Relaxed point defects in Hf5N2 (C2/c)

Each is one defect in a periodic cell, named by the atoms that it adds and removes. Nearby atoms may have rearranged, and its site needn't be the most stable one. Unless it was free, the lattice is the bulk crystal's, which may come from another functional.

One interstitial Co atom (CoHf50N20), relaxed in PBEsol with the lattice free:
71
Lattice="-8.5327 2.743 5.8381 7.0587 8.2332 0.0458 -12.6361 -0.0044 -5.9696" pbc="T T T"
N -7.994 4.061 -4.782
Hf -13.035 0.484 -4.46
N -10.987 1.349 -4.161
Hf -8.991 7.787 -3.864
Hf -8.999 2.306 -3.828
Hf -11.921 3.108 -3.154
Hf -4.792 5.843 -3.224
Hf -15.034 2.51 -3.034
Hf -7.836 5.007 -2.813
Hf -0.742 7.843 -2.788
Hf -3.643 3.148 -2.157
Hf -10.71 5.901 -2.194
Hf -3.704 8.644 -2.121
N -15.817 4.196 -1.904
N -8.741 6.826 -1.865
N -8.755 1.367 -1.846
N -1.662 4.149 -1.821
Co -13.724 1.462 -1.557
Hf -13.747 5.067 -1.56
Hf -6.69 2.271 -1.528
Hf 0.379 5.041 -1.495
Hf -6.677 7.447 -1.543
N -4.637 1.383 -1.195
N -11.675 4.194 -1.221
N -4.612 6.826 -1.192
N -11.668 9.62 -1.239
Hf -2.653 0.399 -0.853
Hf -9.669 3.159 -0.89
Hf -16.795 5.898 -0.92
Hf -2.637 5.903 -0.865
Hf -9.652 8.658 -0.936
Hf -12.589 7.839 -0.285
Hf 1.459 2.359 -0.175
Hf -5.521 5.027 -0.237
Hf 1.484 7.822 -0.186
Hf -12.455 2.528 -0.073
Hf -15.567 3.119 0.035
Hf -1.499 3.145 0.129
Hf -15.597 8.605 0.125
Hf -8.55 5.864 0.171
Hf -1.49 8.621 0.169
Hf -11.45 10.568 0.749
Hf -4.444 2.315 0.761
Hf -11.394 5.13 0.773
Hf 2.651 5.059 0.841
Hf -4.375 7.814 0.801
N -2.44 1.344 1.108
N -9.449 4.076 1.113
N -2.408 6.849 1.14
N -9.442 9.595 1.062
Hf -7.425 3.193 1.426
Hf -14.463 5.907 1.358
Hf -7.385 8.732 1.374
Hf -0.377 5.929 1.472
N -5.395 4.096 1.744
N -12.411 6.83 1.694
N 1.673 6.821 1.781
N -5.339 9.574 1.791
Hf -10.405 7.829 2.027
Hf -10.4 2.329 2.103
Hf -3.439 5.143 2.079
Hf -13.351 3.127 2.719
Hf -6.323 5.907 2.671
Hf 0.769 8.625 2.76
Hf -9.274 5.092 3.086
Hf -2.204 7.842 3.132
Hf -5.192 3.192 3.741
Hf -5.123 8.626 3.755
N -3.134 9.605 4.12
Hf -1.096 10.511 4.437
N -6.133 6.872 4.68
